Relaxed structures: amorphous Al0.5Sc0.5O1.09N0.27 on 4H-SiC

The learned potential PET-MAD made the insulator by melting and quenching. DFT then relaxed each cell, the stacks only partly.

A periodic stack with two interfaces, and hydrogen caps where the channel is cut (Al23C120H24N14O60Sc23Si120), relaxed in r2SCAN:
384
Lattice="9.2284 5.328 0 -9.2284 5.328 0 0 0 43.9957" pbc="T T T"
Si -1.522 2.653 0.045
Si -3.047 5.265 0.026
Si 0.035 5.324 0.049
Si -4.628 7.973 -0.002
Si 1.563 7.992 0.043
C 0.009 1.778 0.632
C -4.605 4.413 0.606
C 1.563 4.424 0.619
C 4.613 4.438 0.589
C -7.689 4.459 0.58
C -3.066 7.075 0.575
C 0.01 7.112 0.622
C 3.088 7.093 0.625
C 6.138 7.109 0.57
C -1.533 9.751 0.61
C -1.508 4.418 0.666
C -6.142 7.094 0.652
Si -3.084 1.78 2.494
Si 0.003 1.777 2.518
Si -7.693 4.447 2.498
Si -4.614 4.431 2.502
Si -1.532 4.432 2.536
Si 1.547 4.435 2.506
Si 4.611 4.441 2.496
Si -6.15 7.102 2.517
Si -3.075 7.098 2.495
Si 0 7.108 2.513
Si 3.083 7.099 2.51
Si -1.535 9.761 2.504
C -1.538 0.888 3.142
C 1.538 0.888 3.142
C -6.152 3.552 3.142
C -3.076 3.552 3.142
C 0 3.552 3.142
C 3.076 3.552 3.142
C 6.152 3.552 3.142
C -4.614 6.216 3.142
C -1.538 6.216 3.142
C 1.538 6.216 3.142
C 4.614 6.216 3.142
C 0 8.88 3.142
Si -1.538 0.888 5.036
Si 1.538 0.888 5.036
Si -6.152 3.552 5.036
Si -3.076 3.552 5.036
Si 0 3.552 5.036
Si 3.076 3.552 5.036
Si 6.152 3.552 5.036
Si -4.614 6.216 5.036
Si -1.538 6.216 5.036
Si 1.538 6.216 5.036
Si 4.614 6.216 5.036
Si 0 8.88 5.036
C -3.076 1.776 5.666
C 0 1.776 5.666
C 3.076 1.776 5.666
C -7.69 4.44 5.666
C -4.614 4.44 5.666
C -1.538 4.44 5.666
C 1.538 4.44 5.666
C 4.614 4.44 5.666
C 7.69 4.44 5.666
C -3.076 7.104 5.666
C 0 7.104 5.666
C 3.076 7.104 5.666
Si -3.076 1.776 7.554
Si 0 1.776 7.554
Si 3.076 1.776 7.554
Si -7.69 4.44 7.554
Si -4.614 4.44 7.554
Si -1.538 4.44 7.554
Si 1.538 4.44 7.554
Si 4.614 4.44 7.554
Si 7.69 4.44 7.554
Si -3.076 7.104 7.554
Si 0 7.104 7.554
Si 3.076 7.104 7.554
C 0 0 8.178
C -4.614 2.664 8.178
C -1.538 2.664 8.178
C 1.538 2.664 8.178
C 4.614 2.664 8.178
C -6.152 5.328 8.178
C -3.076 5.328 8.178
C 0 5.328 8.178
C 3.076 5.328 8.178
C 6.152 5.328 8.178
C -1.538 7.992 8.178
C 1.538 7.992 8.178
Si 0 0 10.071
Si -4.614 2.664 10.071
Si -1.538 2.664 10.071
Si 1.538 2.664 10.071
Si 4.614 2.664 10.071
Si -6.152 5.328 10.071
Si -3.076 5.328 10.071
Si 0 5.328 10.071
Si 3.076 5.328 10.071
Si 6.152 5.328 10.071
Si -1.538 7.992 10.071
Si 1.538 7.992 10.071
C -3.076 1.776 10.702
C 0 1.776 10.702
C 3.076 1.776 10.702
C -7.69 4.44 10.702
C -4.614 4.44 10.702
C -1.538 4.44 10.702
C 1.538 4.44 10.702
C 4.614 4.44 10.702
C 7.69 4.44 10.702
C -3.076 7.104 10.702
C 0 7.104 10.702
C 3.076 7.104 10.702
H -3.076 1.776 11.772
H 0 1.776 11.772
H 3.076 1.776 11.772
H -7.69 4.44 11.772
H -4.614 4.44 11.772
H -1.538 4.44 11.772
H 1.538 4.44 11.772
H 4.614 4.44 11.772
H 7.69 4.44 11.772
H -3.076 7.104 11.772
H 0 7.104 11.772
H 3.076 7.104 11.772
H -3.076 1.776 15.632
H 0 1.776 15.632
H 3.076 1.776 15.632
H -7.69 4.44 15.632
H -4.614 4.44 15.632
H -1.538 4.44 15.632
H 1.538 4.44 15.632
H 4.614 4.44 15.632
H 7.69 4.44 15.632
H -3.076 7.104 15.632
H 0 7.104 15.632
H 3.076 7.104 15.632
C -3.076 1.776 16.702
C 0 1.776 16.702
C 3.076 1.776 16.702
C -7.69 4.44 16.702
C -4.614 4.44 16.702
C -1.538 4.44 16.702
C 1.538 4.44 16.702
C 4.614 4.44 16.702
C 7.69 4.44 16.702
C -3.076 7.104 16.702
C 0 7.104 16.702
C 3.076 7.104 16.702
Si 0 0 17.333
Si -4.614 2.664 17.333
Si -1.538 2.664 17.333
Si 1.538 2.664 17.333
Si 4.614 2.664 17.333
Si -6.152 5.328 17.333
Si -3.076 5.328 17.333
Si 0 5.328 17.333
Si 3.076 5.328 17.333
Si 6.152 5.328 17.333
Si -1.538 7.992 17.333
Si 1.538 7.992 17.333
C 0 0 19.227
C -4.614 2.664 19.227
C -1.538 2.664 19.227
C 1.538 2.664 19.227
C 4.614 2.664 19.227
C -6.152 5.328 19.227
C -3.076 5.328 19.227
C 0 5.328 19.227
C 3.076 5.328 19.227
C 6.152 5.328 19.227
C -1.538 7.992 19.227
C 1.538 7.992 19.227
Si -3.076 1.776 19.85
Si 0 1.776 19.85
Si 3.076 1.776 19.85
Si -7.69 4.44 19.85
Si -4.614 4.44 19.85
Si -1.538 4.44 19.85
Si 1.538 4.44 19.85
Si 4.614 4.44 19.85
Si 7.69 4.44 19.85
Si -3.076 7.104 19.85
Si 0 7.104 19.85
Si 3.076 7.104 19.85
C -3.076 1.776 21.738
C 0 1.776 21.738
C 3.076 1.776 21.738
C -7.69 4.44 21.738
C -4.614 4.44 21.738
C -1.538 4.44 21.738
C 1.538 4.44 21.738
C 4.614 4.44 21.738
C 7.69 4.44 21.738
C -3.076 7.104 21.738
C 0 7.104 21.738
C 3.076 7.104 21.738
Si -1.538 0.888 22.369
Si 1.538 0.888 22.369
Si -6.152 3.552 22.369
Si -3.076 3.552 22.369
Si 0 3.552 22.369
Si 3.076 3.552 22.369
Si 6.152 3.552 22.369
Si -4.614 6.216 22.369
Si -1.538 6.216 22.369
Si 1.538 6.216 22.369
Si 4.614 6.216 22.369
Si 0 8.88 22.369
C -1.538 0.888 24.262
C 1.538 0.888 24.262
C -6.152 3.552 24.262
C -3.076 3.552 24.262
C 0 3.552 24.262
C 3.076 3.552 24.262
C 6.152 3.552 24.262
C -4.614 6.216 24.262
C -1.538 6.216 24.262
C 1.538 6.216 24.262
C 4.614 6.216 24.262
C 0 8.88 24.262
Si -3.079 1.786 24.884
Si 0.003 1.771 24.879
Si -4.62 4.439 24.897
Si -1.548 4.448 24.896
Si 1.535 4.442 24.893
Si 4.611 4.444 24.881
Si -6.153 7.097 24.882
Si -3.068 7.108 24.902
Si -0.003 7.099 24.912
Si 3.065 7.105 24.907
Si -1.536 9.765 24.911
Si 1.541 9.765 24.909
C -3.087 1.804 26.772
C 0.004 1.77 26.76
C -4.645 4.439 26.784
C 1.529 4.435 26.79
C 7.691 4.448 26.838
C -1.575 4.461 26.774
C 4.598 4.459 26.777
C -6.152 7.096 26.778
C -3.071 7.129 26.79
C -0.017 7.093 26.803
C 3.044 7.109 26.808
C 1.539 9.766 26.822
Si -1.535 2.696 27.346
Si 4.617 2.681 27.346
Si 1.54 2.651 27.357
Si -9.207 5.333 27.427
Si -6.154 5.328 27.433
Si -0.034 5.309 27.446
Si 3.055 5.339 27.401
Si 6.131 5.36 27.369
Si 4.588 8.002 27.409
Si -3.132 5.342 27.459
Si -1.527 7.987 27.478
Si 1.487 7.983 27.496
O 1.524 2.635 29.044
O -1.344 2.681 28.978
O 4.511 2.676 28.997
O 6.074 5.516 29.001
O -9.149 5.339 29.107
O 3.065 5.32 29.084
O -6.12 5.385 29.148
N -3.294 5.483 29.131
O -1.4 7.945 29.142
O 4.471 7.973 29.055
N -0.05 5.172 29.164
N 1.38 8.011 29.227
Al 0.1 3.445 29.884
Al -4.566 6.488 29.955
Sc 7.635 6.196 30.091
Sc -1.681 6.03 30.176
Sc 2.971 8.783 30.225
Sc 3.185 3.631 30.317
Sc 1.42 6.194 30.409
Sc 4.691 6.32 30.391
Al -0.128 8.718 30.407
Sc 1.494 0.877 30.673
O -0.138 2.064 31.083
O -5.911 7.05 31.097
O 1.339 4.182 31.217
O -3.198 7.121 31.29
O 3.071 7.095 31.277
N -1.407 9.823 31.326
N 4.63 4.511 31.446
O 1.427 9.567 31.439
O -2.923 1.74 31.454
O -0.112 7.061 31.51
Al -2.981 8.906 31.658
O -2.111 4.661 31.816
Al -2.626 3.095 32.554
Al -3.047 5.938 32.697
O -4.71 5.464 32.868
Sc -0.991 0.589 32.991
N 1.324 1.087 33.022
Sc 0.661 3.179 32.971
Sc -5.95 7.044 33.294
Al 1.374 9.842 33.277
O -3.286 8.687 33.438
O -1.195 2.544 33.522
Sc 4.477 4.808 33.455
Sc -0.18 6.444 33.688
O 2.856 3.669 33.874
N -3.644 3.288 34.048
N -0.32 9.645 34.187
O 6.428 5.641 34.335
N -2.138 6.178 34.254
N -6.659 3.958 34.54
N 0.277 4.557 34.476
Al -4.891 4.658 34.524
Al -2.095 9.294 34.654
O 3.875 6.333 34.888
Al 5.59 7.054 34.998
O -5.355 6.488 35.098
Sc -1.721 4.217 35.231
O 1.1 6.973 35.198
Al 2.748 7.677 35.388
Sc 1.987 4.548 35.602
Al -2.907 6.587 36.005
O -3.819 4.835 36.137
O -2.552 8.429 36.093
Sc 0.82 10.014 36.056
O -2.938 2.339 36.531
Al 0.233 6.659 36.809
Al -5.855 6.77 36.778
O 2.401 2.957 36.937
N -1.393 5.827 36.886
O 3.449 8.127 37.008
O 8.42 5.265 37.216
O -6.959 5.443 37.195
Al -4.165 3.477 37.255
O 1.706 5.754 37.305
O 0.447 8.373 37.342
O -4.189 7.147 37.41
Al -3.32 8.684 37.731
O 5.627 5.077 37.857
Sc -1.698 1.535 38.001
O -0.192 2.669 38.049
Al 1.455 2.938 38.515
Al -0.655 9.332 38.456
Sc 2.141 8.954 38.672
Sc -2.385 5.465 38.752
O -3.632 3.832 38.86
Al 2.353 5.907 38.958
O -2.013 8.301 38.966
O 1.977 4.325 39.505
Al 5.357 5.42 39.554
O 2.175 1.907 39.776
O 3.944 6.378 39.822
N 0.427 9.732 39.841
O 6.958 6.217 39.938
N 1.663 7.259 39.901
O -6.113 4.599 39.98
O -1.205 4.73 40.028
O 4.819 3.827 40.058
O -3.641 6.237 40.185
Sc -4.461 4.566 40.915
Sc -7.525 5.729 40.936
Sc 2.952 3.442 41.042
Sc -3.191 7.92 40.975
Sc 0.21 8.044 40.993
Al 2.996 7.014 41.333
Al 7.584 6.251 41.584
Al -1.314 4.406 41.671
O 4.376 7.98 42.217
O -0.139 0.191 42.317
O -1.484 2.644 42.304
O 3.02 5.412 42.284
O -1.525 7.96 42.282
O 1.645 2.554 42.35
O 4.551 2.671 42.364
O -2.89 4.979 42.396
O -0.044 5.288 42.432
O -6.005 5.353 42.356
O 6.29 5.369 42.355
O 1.673 7.95 42.4
Si 3.069 5.329 43.949
Si -1.529 7.975 43.947
Si 4.577 7.985 43.893
Si -0.016 0.021 43.988
Si 1.565 2.642 43.971
Si -6.113 5.342 43.977
Si 6.155 5.311 43.982

A periodic stack with two interfaces, and hydrogen caps where the channel is cut (Al23C120H24N14O60Sc23Si120), relaxed in r2SCAN:
384
Lattice="9.2284 5.328 0 -9.2284 5.328 0 0 0 45.2147" pbc="T T T"
Si -1.519 2.669 0.018
Si 1.529 2.713 0.047
Si 0.015 5.357 0.04
Si 4.635 2.699 0.074
Si -3.068 5.323 0.057
Si 6.178 5.315 0.057
C -3.076 1.778 0.612
C 0.022 1.772 0.631
C 3.085 1.819 0.635
C -4.604 4.437 0.618
C -7.636 4.467 0.558
C 1.561 4.48 0.627
C 4.627 4.457 0.645
C -3.061 7.113 0.624
C 0.039 7.13 0.621
C 3.084 7.112 0.613
C -1.481 9.774 0.556
C -1.527 4.457 0.652
Si -3.078 1.776 2.511
Si 0.003 1.768 2.504
Si 3.074 1.782 2.522
Si -7.682 4.447 2.479
Si -4.617 4.435 2.513
Si -1.537 4.442 2.526
Si 4.612 4.444 2.527
Si 1.544 4.451 2.512
Si -3.071 7.106 2.518
Si 0.01 7.109 2.506
Si 3.075 7.103 2.501
Si -1.519 9.769 2.48
C -1.538 0.888 3.142
C 1.538 0.888 3.142
C -6.152 3.552 3.142
C -3.076 3.552 3.142
C 0 3.552 3.142
C 3.076 3.552 3.142
C 6.152 3.552 3.142
C -4.614 6.216 3.142
C -1.538 6.216 3.142
C 1.538 6.216 3.142
C 4.614 6.216 3.142
C 0 8.88 3.142
Si -1.538 0.888 5.036
Si 1.538 0.888 5.036
Si -6.152 3.552 5.036
Si -3.076 3.552 5.036
Si 0 3.552 5.036
Si 3.076 3.552 5.036
Si 6.152 3.552 5.036
Si -4.614 6.216 5.036
Si -1.538 6.216 5.036
Si 1.538 6.216 5.036
Si 4.614 6.216 5.036
Si 0 8.88 5.036
C -3.076 1.776 5.666
C 0 1.776 5.666
C 3.076 1.776 5.666
C -7.69 4.44 5.666
C -4.614 4.44 5.666
C -1.538 4.44 5.666
C 1.538 4.44 5.666
C 4.614 4.44 5.666
C 7.69 4.44 5.666
C -3.076 7.104 5.666
C 0 7.104 5.666
C 3.076 7.104 5.666
Si -3.076 1.776 7.554
Si 0 1.776 7.554
Si 3.076 1.776 7.554
Si -7.69 4.44 7.554
Si -4.614 4.44 7.554
Si -1.538 4.44 7.554
Si 1.538 4.44 7.554
Si 4.614 4.44 7.554
Si 7.69 4.44 7.554
Si -3.076 7.104 7.554
Si 0 7.104 7.554
Si 3.076 7.104 7.554
C 0 0 8.178
C -4.614 2.664 8.178
C -1.538 2.664 8.178
C 1.538 2.664 8.178
C 4.614 2.664 8.178
C -6.152 5.328 8.178
C -3.076 5.328 8.178
C 0 5.328 8.178
C 3.076 5.328 8.178
C 6.152 5.328 8.178
C -1.538 7.992 8.178
C 1.538 7.992 8.178
Si 0 0 10.071
Si -4.614 2.664 10.071
Si -1.538 2.664 10.071
Si 1.538 2.664 10.071
Si 4.614 2.664 10.071
Si -6.152 5.328 10.071
Si -3.076 5.328 10.071
Si 0 5.328 10.071
Si 3.076 5.328 10.071
Si 6.152 5.328 10.071
Si -1.538 7.992 10.071
Si 1.538 7.992 10.071
C -3.076 1.776 10.702
C 0 1.776 10.702
C 3.076 1.776 10.702
C -7.69 4.44 10.702
C -4.614 4.44 10.702
C -1.538 4.44 10.702
C 1.538 4.44 10.702
C 4.614 4.44 10.702
C 7.69 4.44 10.702
C -3.076 7.104 10.702
C 0 7.104 10.702
C 3.076 7.104 10.702
H -3.076 1.776 11.772
H 0 1.776 11.772
H 3.076 1.776 11.772
H -7.69 4.44 11.772
H -4.614 4.44 11.772
H -1.538 4.44 11.772
H 1.538 4.44 11.772
H 4.614 4.44 11.772
H 7.69 4.44 11.772
H -3.076 7.104 11.772
H 0 7.104 11.772
H 3.076 7.104 11.772
H -3.076 1.776 15.632
H 0 1.776 15.632
H 3.076 1.776 15.632
H -7.69 4.44 15.632
H -4.614 4.44 15.632
H -1.538 4.44 15.632
H 1.538 4.44 15.632
H 4.614 4.44 15.632
H 7.69 4.44 15.632
H -3.076 7.104 15.632
H 0 7.104 15.632
H 3.076 7.104 15.632
C -3.076 1.776 16.702
C 0 1.776 16.702
C 3.076 1.776 16.702
C -7.69 4.44 16.702
C -4.614 4.44 16.702
C -1.538 4.44 16.702
C 1.538 4.44 16.702
C 4.614 4.44 16.702
C 7.69 4.44 16.702
C -3.076 7.104 16.702
C 0 7.104 16.702
C 3.076 7.104 16.702
Si 0 0 17.333
Si -4.614 2.664 17.333
Si -1.538 2.664 17.333
Si 1.538 2.664 17.333
Si 4.614 2.664 17.333
Si -6.152 5.328 17.333
Si -3.076 5.328 17.333
Si 0 5.328 17.333
Si 3.076 5.328 17.333
Si 6.152 5.328 17.333
Si -1.538 7.992 17.333
Si 1.538 7.992 17.333
C 0 0 19.227
C -4.614 2.664 19.227
C -1.538 2.664 19.227
C 1.538 2.664 19.227
C 4.614 2.664 19.227
C -6.152 5.328 19.227
C -3.076 5.328 19.227
C 0 5.328 19.227
C 3.076 5.328 19.227
C 6.152 5.328 19.227
C -1.538 7.992 19.227
C 1.538 7.992 19.227
Si -3.076 1.776 19.85
Si 0 1.776 19.85
Si 3.076 1.776 19.85
Si -7.69 4.44 19.85
Si -4.614 4.44 19.85
Si -1.538 4.44 19.85
Si 1.538 4.44 19.85
Si 4.614 4.44 19.85
Si 7.69 4.44 19.85
Si -3.076 7.104 19.85
Si 0 7.104 19.85
Si 3.076 7.104 19.85
C -3.076 1.776 21.738
C 0 1.776 21.738
C 3.076 1.776 21.738
C -7.69 4.44 21.738
C -4.614 4.44 21.738
C -1.538 4.44 21.738
C 1.538 4.44 21.738
C 4.614 4.44 21.738
C 7.69 4.44 21.738
C -3.076 7.104 21.738
C 0 7.104 21.738
C 3.076 7.104 21.738
Si -1.538 0.888 22.369
Si 1.538 0.888 22.369
Si -6.152 3.552 22.369
Si -3.076 3.552 22.369
Si 0 3.552 22.369
Si 3.076 3.552 22.369
Si 6.152 3.552 22.369
Si -4.614 6.216 22.369
Si -1.538 6.216 22.369
Si 1.538 6.216 22.369
Si 4.614 6.216 22.369
Si 0 8.88 22.369
C -1.538 0.888 24.262
C 1.538 0.888 24.262
C -6.152 3.552 24.262
C -3.076 3.552 24.262
C 0 3.552 24.262
C 3.076 3.552 24.262
C 6.152 3.552 24.262
C -4.614 6.216 24.262
C -1.538 6.216 24.262
C 1.538 6.216 24.262
C 4.614 6.216 24.262
C 0 8.88 24.262
Si -0.004 1.774 24.893
Si -7.688 4.439 24.911
Si -4.616 4.436 24.89
Si -1.547 4.432 24.883
Si 1.534 4.435 24.894
Si 4.612 4.434 24.884
Si 7.683 4.441 24.904
Si -6.153 7.102 24.89
Si -3.081 7.101 24.9
Si -0.006 7.1 24.892
Si 3.076 7.101 24.88
Si 6.151 7.097 24.904
C -0.018 1.765 26.784
C 3.066 1.773 26.769
C -4.626 4.418 26.77
C -1.573 4.409 26.756
C 1.511 4.421 26.813
C 4.59 4.414 26.772
C 7.657 4.439 26.801
C -3.102 7.086 26.809
C -0.019 7.08 26.78
C 3.067 7.083 26.777
C 6.126 7.071 26.804
C 1.535 9.754 26.819
Si 1.529 2.615 27.383
Si 4.589 2.65 27.413
Si -3.094 5.296 27.377
Si -0.068 5.298 27.383
Si 3.064 5.308 27.366
Si 6.099 5.296 27.445
Si 9.208 5.322 27.386
Si -1.555 7.984 27.441
Si 1.526 7.956 27.378
Si 4.597 7.983 27.378
Si -1.568 2.634 27.464
Si -6.128 5.344 27.49
O -0.188 5.14 29.022
O 3.085 5.295 29.045
O 9.2 5.328 29.045
O 1.533 7.861 29.042
O 1.587 2.544 29.064
O -4.691 2.709 29.059
O 4.6 2.76 29.112
O -3.052 5.238 29.07
O 5.851 5.281 29.1
N -5.873 5.512 29.136
N -1.532 8.007 29.135
N -1.606 2.626 29.163
Sc 0.018 8.876 29.981
Al -1.598 4.302 30.134
Al -4.667 4.42 30.054
Sc 1.388 4.409 30.118
Al 4.548 4.355 30.164
Al -6.231 7.013 30.222
Sc -2.878 7.084 30.268
Sc 6.103 7.052 30.333
Sc -0.085 1.616 30.414
Sc 2.952 7.106 30.379
O 3.071 3.495 31.02
O -3.23 3.679 31.044
O -5.965 3.575 31.143
O -0.126 3.628 31.18
O -1.713 5.779 31.323
O 4.449 5.869 31.257
N 1.628 1.046 31.494
O 1.634 5.946 31.483
O 7.527 6.252 31.507
O 5.685 3.383 31.563
N -4.806 6.093 31.604
O -0.516 8.959 31.874
Al -6.423 5.056 31.999
Sc 7.107 4.627 32.522
Sc -3.213 4.884 32.788
Sc 3.021 4.91 32.801
Sc -0.219 5.421 32.771
Al -4.426 7.55 32.771
Sc 1.622 2.249 33.22
O -6.982 4.284 33.478
O 1.141 4.188 33.629
Sc 0.398 8.861 33.617
N 3.554 3.034 33.814
O -1.57 4.42 33.782
O -3.137 6.882 33.792
O -4.012 3.667 34.122
O 3.182 6.365 34.112
O -0.131 7.036 34.118
N -1.285 9.705 34.466
Sc 3.495 8.374 34.613
N 0.717 1.729 35.02
Sc -1.804 7.496 35.128
Al 0.706 3.705 35.415
Al -0.753 0.593 35.523
Sc -2.372 3.577 35.566
Al 3.558 3.184 35.715
Al 3.343 5.776 35.791
O 2.226 4.41 36.016
O -2.157 1.539 36.062
O -6.496 4.399 36.09
O 4.684 4.564 36.162
Al -7.388 5.949 36.224
N -0.638 4.345 36.385
N 3.998 7.305 36.517
O -6.128 7.105 36.601
O -3.737 4.492 36.885
O 0.212 10.52 36.879
Al -5.327 3.687 37.212
Sc 5.626 6.039 37.268
N -1.758 7.101 37.256
Al -0.615 5.602 37.669
Al -3.13 5.754 37.963
Sc -0.805 9.1 38.085
O 6.696 4.717 38.596
O -1.853 4.861 38.833
O -5.731 3.809 38.9
O 0.652 5.579 39.046
O -4.427 6.244 39.051
O 5.1 6.653 39.168
O 0.517 8.447 39.298
Sc -0.458 4.071 39.982
Al 4.183 7.904 40.009
Al 1.087 6.982 40.058
Al -5.621 5.202 40.164
Al 6.251 5.548 40.181
Sc -3.94 7.764 40.29
O -7.316 5.054 40.914
O 2.768 7.18 40.919
O -4.565 3.999 41.037
O 7.88 4.889 40.974
O 5.111 4.359 41.075
O -2.86 1.737 41.267
O 0.461 2.742 41.27
O -5.455 6.799 41.293
O 0.024 7.118 41.433
O -1.317 4.635 41.642
O -2.917 6.854 41.625
Sc 0.31 9.243 41.643
Sc 1.774 1.252 42.237
Sc -3.09 3.473 42.323
Al -1.267 6.396 42.417
Sc 7.657 6.126 42.57
Al -4.376 6.456 42.743
Al -0.075 3.621 42.788
Al 4.698 4.457 42.803
Al 3.017 7.101 42.759
N -8.981 5.39 43.312
N 3.274 5.409 43.416
N -1.513 2.692 43.536
O 1.703 8.005 43.514
O 4.515 7.977 43.514
O 1.406 2.83 43.622
O 4.688 2.775 43.586
O 6.136 5.203 43.605
O -3.179 5.336 43.597
O -0.076 5.287 43.601
O -5.886 5.7 43.562
O -1.419 7.787 43.563
Si 3.102 5.349 45.134
Si -9.137 5.351 45.055
Si -6.096 5.389 45.184
Si -1.494 7.976 45.165
Si 1.572 8.019 45.163
Si 4.607 7.987 45.195
